Relaxed structures: Fm-3m SrO(100) on Pnma Cd2GeAs4(001)

4 cells of SrO(100) on 1 of Cd2GeAs4(001), with [01-1] along [100]; the film is strained by +1.8% and −0.7% in the plane and −0.1% along its normal. The learned potential PET-MAD placed the film on the substrate, for up to three pairs of terminations. DFT then relaxed up to 6 Å on each side of the interface, with the rest of the substrate held and the rest of the film rigid, and the same atoms of each slab alone.

The interface (32 As, 16 Cd, 8 Ge, 28 O and 28 Sr atoms), relaxed in r2SCAN+rVV10:
112
Lattice="7.2303 0 0 0 7.4164 0 0 0 56" pbc="T T F"
As 0.278 3.783 6.9
As 0.272 7.347 6.897
Cd 2.626 0.001 8.033
Cd 2.626 3.703 8.043
Ge 6.765 1.857 8.206
As 6.484 5.564 8.245
As 4.38 1.853 8.779
As 2.921 5.564 9.949
As 0.808 1.851 10.324
Ge 0.538 5.564 10.356
Cd 4.308 0.211 10.978
Cd 4.314 3.505 10.977
As 6.898 0.083 11.553
As 6.901 3.625 11.551
As 3.29 0.098 13.432
As 3.29 3.61 13.432
Cd 0.666 0.19 14.004
Cd 0.666 3.518 14.004
Ge 4.191 5.562 14.607
As 4.443 1.854 14.678
As 6.555 5.562 15.147
As 0.675 1.854 16.172
As 2.787 5.562 16.641
Ge 3.039 1.854 16.712
Cd 6.564 3.898 17.315
Cd 6.564 7.226 17.315
As 3.94 3.806 17.888
As 3.94 7.318 17.888
As 0.325 3.806 19.797
As 0.325 7.318 19.797
Cd 2.949 3.898 20.369
Cd 2.949 7.226 20.369
Ge 6.654 1.854 20.972
As 6.402 5.562 21.044
As 4.29 1.854 21.512
As 2.94 5.562 22.538
As 0.828 1.854 23.006
Ge 0.576 5.562 23.077
Cd 4.281 0.19 23.68
Cd 4.281 3.518 23.68
As 6.905 0.098 24.253
As 6.905 3.61 24.253
As 3.277 0.099 26.146
As 3.278 3.603 26.147
Cd 0.671 0.264 26.738
Cd 0.672 3.439 26.738
Ge 4.173 5.559 27.317
As 4.416 1.851 27.4
As 6.551 5.559 27.743
As 0.744 1.851 29.006
As 2.868 5.559 29.42
Ge 3.142 1.851 29.503
Cd 6.283 3.783 29.758
Cd 6.283 7.335 29.758
As 3.857 3.793 30.81
As 3.857 7.324 30.81
Sr 2.083 0 33.692
Sr 5.683 -0.001 33.724
Sr 2.083 3.706 33.692
Sr 5.683 3.707 33.724
O 0.264 5.561 33.736
O 0.267 1.853 33.76
O 3.893 1.853 33.802
O 3.89 5.561 33.831
Sr 0.275 1.853 36.247
O 2.073 3.707 36.233
O 5.701 3.707 36.238
Sr 0.274 5.561 36.245
O 2.073 7.416 36.233
O 5.701 7.416 36.238
Sr 3.882 1.853 36.258
Sr 3.882 5.561 36.263
O 0.272 1.853 38.815
O 3.887 1.853 38.815
Sr 2.079 3.707 38.815
Sr 5.694 3.707 38.815
O 0.272 5.561 38.815
O 3.887 5.561 38.815
Sr 2.079 7.415 38.815
Sr 5.694 7.415 38.815
Sr 0.272 1.853 41.387
Sr 3.887 1.853 41.387
O 2.079 3.707 41.387
O 5.694 3.707 41.387
Sr 0.272 5.561 41.387
Sr 3.887 5.561 41.387
O 2.079 7.415 41.387
O 5.694 7.415 41.387
O 0.272 1.853 43.96
O 3.887 1.853 43.96
Sr 2.079 3.707 43.96
Sr 5.694 3.707 43.96
O 0.272 5.561 43.96
O 3.887 5.561 43.96
Sr 2.079 7.415 43.96
Sr 5.694 7.415 43.96
O 2.077 -0.001 46.532
O 5.692 -0.001 46.532
Sr 0.273 1.855 46.532
Sr 3.888 1.855 46.532
O 2.077 3.708 46.532
O 5.692 3.708 46.532
Sr 0.273 5.563 46.532
Sr 3.888 5.563 46.532
O 0.27 1.848 49.005
O 3.885 1.848 49.005
O 0.27 5.556 49.005
O 3.885 5.556 49.005
Sr 2.078 3.707 49.072
Sr 5.693 3.707 49.072
Sr 2.078 7.415 49.072
Sr 5.693 7.415 49.072

The strained slab of Fm-3m SrO(100) alone (28 O and 28 Sr atoms), relaxed in r2SCAN+rVV10:
56
Lattice="7.2303 0 0 0 7.4164 0 0 0 28.8" pbc="T T F"
Sr 2.09 0 6.731
Sr 5.705 0 6.731
Sr 2.09 3.708 6.731
Sr 5.705 3.708 6.731
O 0.282 1.852 6.787
O 3.898 1.852 6.787
O 0.282 5.561 6.787
O 3.898 5.561 6.787
O 2.09 0 9.241
O 5.705 0 9.241
O 2.09 3.708 9.241
O 5.705 3.708 9.241
Sr 0.283 1.854 9.266
Sr 3.898 1.854 9.266
Sr 0.283 5.562 9.266
Sr 3.898 5.562 9.266
Sr 2.091 0 11.828
Sr 5.706 0 11.828
O 0.283 1.854 11.828
O 3.899 1.854 11.828
Sr 2.091 3.708 11.828
Sr 5.706 3.708 11.828
O 0.283 5.562 11.828
O 3.899 5.562 11.828
O 2.091 0 14.4
O 5.706 0 14.4
Sr 0.283 1.854 14.4
Sr 3.899 1.854 14.4
O 2.091 3.708 14.4
O 5.706 3.708 14.4
Sr 0.283 5.562 14.4
Sr 3.899 5.562 14.4
Sr 2.091 0 16.973
Sr 5.706 0 16.973
O 0.283 1.854 16.973
O 3.899 1.854 16.973
Sr 2.091 3.708 16.973
Sr 5.706 3.708 16.973
O 0.283 5.562 16.973
O 3.899 5.562 16.973
O 2.089 0.001 19.545
O 5.704 0.001 19.545
Sr 0.284 1.856 19.545
Sr 3.9 1.856 19.545
O 2.089 3.709 19.545
O 5.704 3.709 19.545
Sr 0.284 5.564 19.545
Sr 3.9 5.564 19.545
O 0.282 1.849 22.018
O 3.897 1.849 22.018
O 0.282 5.557 22.018
O 3.897 5.557 22.018
Sr 2.09 0 22.085
Sr 5.705 0 22.085
Sr 2.09 3.708 22.085
Sr 5.705 3.708 22.085
